Relaxed surfaces of Dy2Ti2O7 (Fd-3m)

Miller indices refer to the conventional cell with roughly a = 10.1 Å. A slab's termination, or an adsorbate's site, needn't be the most stable one. Unless it was free, the lattice is the bulk crystal's, which may come from another functional.

A (110) slab (12 Dy, 42 O and 12 Ti atoms), relaxed in r2SCAN with the first 22 atoms held:
66
Lattice="7.1311 0 0 0 10.085 0 0 0 24.5741" pbc="T T F"
O 0.32 3.782 11.236
O 3.245 3.782 11.236
O 3.886 6.303 11.236
O 6.811 6.303 11.236
Ti 1.783 2.521 11.556
Dy 5.348 2.521 11.556
Dy 1.783 7.564 11.556
Ti 5.348 7.564 11.556
O 0.32 1.261 11.876
O 3.245 1.261 11.876
O 3.886 8.824 11.876
O 6.811 8.824 11.876
Ti 0 0 13.338
Ti 3.566 0 13.338
O 5.348 0.808 13.338
O 1.783 3.329 13.338
O 5.348 3.782 13.338
Dy 0 5.042 13.338
Dy 3.566 5.042 13.338
O 1.783 6.303 13.338
O 5.348 6.756 13.338
O 1.783 9.277 13.338
O 0.203 1.426 7.654
O 3.363 1.426 7.654
O 3.769 8.659 7.654
O 6.928 8.659 7.654
Ti 1.783 2.342 8.098
Dy 5.348 2.722 8.073
Dy 1.783 7.363 8.073
Ti 5.348 7.743 8.098
O 0.443 3.8 8.343
O 3.123 3.8 8.343
O 4.009 6.285 8.343
O 6.688 6.285 8.343
Dy 0 0 9.39
Dy 3.566 0 9.39
Ti 0 5.042 9.617
Ti 3.566 5.042 9.617
O 5.348 1.329 9.691
O 1.783 8.756 9.691
O 1.783 1.564 9.758
O 5.348 4.168 9.752
O 1.783 5.917 9.752
O 5.348 8.521 9.758
O 0.328 1.257 14.84
O 3.237 1.257 14.84
O 3.894 8.828 14.84
O 6.803 8.828 14.84
Dy 5.348 2.358 15.042
Dy 1.783 7.727 15.042
Ti 1.783 2.394 15.271
Ti 5.348 7.691 15.271
O 0.143 3.729 15.567
O 3.423 3.729 15.567
O 3.708 6.356 15.567
O 6.988 6.356 15.567
Dy 0 0 16.733
Dy 3.566 0 16.733
Ti 0 5.042 16.777
Ti 3.566 5.042 16.777
O 5.348 1.253 16.899
O 1.783 1.618 16.924
O 5.348 8.467 16.924
O 1.783 8.832 16.899
O 5.348 4.897 17.406
O 1.783 5.188 17.406

A (531) slab (24 Dy, 84 O and 24 Ti atoms), relaxed in r2SCAN with the first 48 atoms held:
132
Lattice="12.3515 0 0 -2.0586 12.1787 0 0 0 25.448" pbc="T T F"
O 0 2.088 10.883
O -1.214 7.771 10.959
O 3.748 6.04 11.079
O 4.962 8.333 11.265
O 3.273 3.497 11.352
O 9.079 11.599 11.385
Ti 4.117 1.74 11.522
Dy 10.293 1.74 11.522
Ti 3.088 7.829 11.522
Ti 9.264 7.829 11.522
O 9.448 4.06 11.659
O 2.903 12.161 11.692
O 1.214 7.325 11.779
O 2.428 9.618 11.965
O 7.39 7.887 12.085
O 8.234 1.392 12.161
O 2.428 1.267 12.391
Dy 1.029 3.306 12.374
Dy 7.205 3.306 12.374
O -0.37 5.344 12.358
Dy 0 9.395 12.374
Ti 6.176 9.395 12.374
O 6.176 5.219 12.587
O 4.962 10.903 12.664
O 9.923 9.172 12.784
O -1.214 11.465 12.97
O 4.962 2.552 13.09
O 9.448 6.629 13.057
Dy 4.117 4.871 13.227
Ti 10.293 4.871 13.227
Ti 3.088 10.961 13.227
Ti 9.264 10.961 13.227
O 11.137 3.114 13.396
O 3.273 7.191 13.363
O 7.39 10.457 13.483
O 10.663 0.571 13.669
O 1.214 11.019 13.789
O 2.059 4.524 13.866
Ti 2.059 0.348 14.079
Dy 8.234 0.348 14.079
O 8.604 4.399 14.096
Dy 1.029 6.437 14.079
Dy 7.205 6.437 14.079
O 5.806 8.476 14.063
O 0 8.351 14.292
O 0.844 1.856 14.369
O 5.806 0.125 14.489
O 7.02 2.418 14.675
O 1.263 12.141 7.513
O 1.011 9.302 7.83
O 4.747 2.246 8.038
O 8.919 5.556 7.968
O 7.569 2.145 8.134
Ti 2.915 1.493 8.245
Ti 9.18 1.57 8.254
O 2.777 6.154 8.287
O 7.388 9.881 8.252
O 2.383 3.498 8.448
Dy 8.167 7.579 8.381
Ti 1.865 7.751 8.393
O 1.017 1.345 8.516
O 6.188 7.337 8.753
O 10.16 2.882 8.893
O 10.003 11.058 8.921
Ti 5.98 3.024 8.996
Dy 0.217 3.322 9.044
O 0.31 7.185 9.053
Dy -0.956 9.109 9.069
O 4.178 11.13 9.12
Dy 5.32 9.297 9.242
Dy 2.005 10.928 9.186
O 4.954 4.575 9.267
Ti 3.083 4.794 9.542
O 9.291 0.432 9.604
Ti 9.165 4.829 9.582
O 2.958 8.592 9.563
Ti 8.363 10.68 9.607
O 11.086 5.13 9.74
O 3.22 0.831 9.946
O 9.121 8.932 9.918
O 7.398 4.177 10.039
O 8.576 6.492 10.294
O 1.234 4.773 10.391
O 0.052 10.379 10.353
Dy 0.948 0.146 10.451
Dy 6.007 6.098 10.532
O 5.885 2.086 10.583
Ti -0.055 6.164 10.702
O 6.606 10.312 10.744
Dy 7.032 0.037 10.791
O 3.352 9.734 14.717
Dy 10.264 8.057 14.797
Ti 11.381 1.903 14.927
O 11.205 5.865 14.89
Ti 4.198 8.121 15.01
O 9.335 10.168 15.03
O 3.284 1.386 15.115
Ti 5.204 1.856 15.06
O 5.127 6.207 15.088
O 9.457 1.874 15.432
O 4.362 3.71 15.571
O 2.398 7.502 15.74
Dy 7.14 9.576 15.737
O 8.243 7.496 15.839
Dy 1.83 3.271 15.919
O -0.42 11.553 16.001
Ti 8.202 3.174 16.055
O 6.195 11.546 16.094
O -0.491 3.262 16.184
O 11.581 0.544 16.293
Dy 0.823 9.357 16.282
Dy 3.972 11.066 16.392
Ti 5.069 5.071 16.51
Ti 11.357 5.068 16.537
O 5.044 8.927 16.481
Ti 10.118 10.817 16.54
O 9.513 4.44 16.602
O 0.991 5.373 16.551
O 5.319 1.148 16.743
O -1.357 9.186 16.708
O 6.891 4.832 16.79
Dy 3.187 0.57 17.184
Dy 9.631 0.586 17.238
Ti 2.153 6.618 17.312
O 2.098 10.739 17.314
O 8.15 2.231 17.543
Dy 8.627 6.124 17.472
O 8.485 10.635 17.461
O 2.225 2.322 17.697
O 3.868 5.809 17.657
O 10.734 6.268 17.726
O 1.275 7.897 18.033

A (100) slab (12 Dy, 42 O and 12 Ti atoms), relaxed in r2SCAN:
66
Lattice="7.1311 0 0 0 7.1311 0 0 0 30.4674" pbc="T T F"
O 6.474 2.04 7.36
O 6.474 5.091 7.36
Dy 6.955 0 7.69
Ti 6.823 3.566 8.176
O 1.393 0 9.019
O 3.786 1.914 8.954
O 1.302 3.566 8.951
O 3.786 5.217 8.954
O 5.666 0 9.442
O 5.824 3.566 9.846
Ti 5.11 1.73 10.02
Ti 5.11 5.401 10.02
Dy 1.999 1.757 10.175
Dy 1.999 5.375 10.175
O 6.905 1.543 11.391
O 6.905 5.588 11.391
O 4.032 1.643 11.52
O 1.921 3.566 11.533
O 4.032 5.489 11.52
O 1.929 0 11.909
Ti 0.05 0 12.43
Dy 0.112 3.566 12.639
Ti 3.651 0 12.868
Dy 3.489 3.566 12.958
O 5.456 0 13.474
O 5.452 3.566 13.947
O 0.385 1.445 13.957
O 3.31 1.431 14.017
O 0.385 5.686 13.957
O 3.31 5.7 14.017
O 1.786 3.566 14.42
Ti 1.685 1.783 15.234
Dy 5.535 1.783 15.234
Ti 1.685 5.348 15.234
Dy 5.535 5.348 15.234
O 1.786 0 16.048
O 5.452 0 16.52
O 0.385 2.12 16.511
O 3.31 2.135 16.45
O 0.385 5.011 16.511
O 3.31 4.996 16.45
O 5.456 3.566 16.994
Dy 3.489 0 17.51
Ti 3.651 3.566 17.599
Dy 0.112 0 17.828
Ti 0.05 3.566 18.037
O 1.929 3.566 18.559
O 1.921 0 18.934
O 4.032 1.923 18.947
O 4.032 5.208 18.947
O 6.905 2.023 19.076
O 6.905 5.108 19.076
Dy 1.999 1.809 20.292
Dy 1.999 5.322 20.292
Ti 5.11 1.836 20.448
Ti 5.11 5.296 20.448
O 5.824 0 20.621
O 5.666 3.566 21.025
O 1.393 3.566 21.448
O 1.302 0 21.516
O 3.786 1.651 21.514
O 3.786 5.48 21.514
Ti 6.823 0 22.291
Dy 6.955 3.566 22.778
O 6.474 1.526 23.108
O 6.474 5.605 23.108
